Relaxed structures from a DFT study of atomic O adsorbed on bare Si0.5Ge0.5(100), with buckled dimers (p(2×2))

They can include metastable forms and reference structures, such as a clean host or a free molecule. Learned potentials proposed many of the starting structures, and made any amorphous part.

A slab (Ge28H16OSi28), relaxed in r2SCAN+rVV10 with the first 32 atoms held:
73
Lattice="11.0667 0 0 0 11.0667 0 0 0 27" pbc="T T F"
H 3.598 0.842 5.015
H 9.121 0.841 5.006
H 4.704 1.916 5.021
H 10.257 1.954 5.036
H 0.807 3.582 5.037
H 6.372 3.599 5.017
H 1.93 4.685 5.029
H 7.483 4.721 5.046
H 9.133 6.326 5.044
H 3.584 6.371 5
H 4.724 7.489 5.036
H 10.237 7.505 5.044
H 0.831 9.102 5.049
H 6.342 9.119 5.042
H 1.928 10.234 5.017
H 7.467 10.225 5.018
Ge 2.767 0 5.959
Ge 8.3 0 5.959
Si 0 2.767 5.959
Ge 5.533 2.767 5.959
Ge 2.767 5.533 5.959
Si 8.3 5.533 5.959
Si 0 8.3 5.959
Si 5.533 8.3 5.959
Si 1.383 1.383 7.343
Ge 6.917 1.383 7.343
Si 4.15 4.15 7.343
Ge 9.683 4.15 7.343
Si 1.383 6.917 7.343
Si 6.917 6.917 7.343
Ge 4.15 9.683 7.343
Ge 9.683 9.683 7.343
Si 2.705 2.828 8.675
Si 0.046 5.524 8.703
Ge 5.544 5.519 8.725
Ge 2.784 8.242 8.749
Si 8.248 8.315 8.679
Si 5.537 11.066 8.699
Ge 0.007 0.036 8.767
Ge 8.334 2.733 8.798
Ge 4.099 1.4 9.967
Ge 9.656 6.918 9.977
Si 1.437 9.687 10.038
Si 6.945 4.164 10.085
Ge 6.896 9.699 10.132
Si 9.722 1.391 10.236
Si 1.349 4.146 10.151
Ge 4.205 6.891 10.257
Ge 5.527 2.757 11.391
Si 8.271 5.588 11.377
Ge 0.009 8.329 11.37
Si 2.771 11.064 11.359
Si 0.01 2.779 11.591
Si 5.57 8.354 11.618
Ge 8.341 11.037 11.621
Ge 2.737 5.468 11.655
Si 1.454 1.316 12.825
Si 7.139 7.051 12.847
Si 4.016 9.674 12.849
Ge 9.538 4.188 12.911
Ge 6.901 1.43 12.985
Ge 3.959 3.807 13.035
Ge 1.389 7.036 12.999
Si 9.676 9.538 12.95
Si 0.66 10.356 13.572
Si 4.771 0.624 13.653
Si 10.32 6.304 13.683
O 6.181 6.036 13.786
Si 6.057 4.428 13.901
Ge 8.705 7.934 14.477
Ge 2.353 8.825 14.483
Ge 3.02 2.087 14.567
Ge 7.942 3.078 14.579
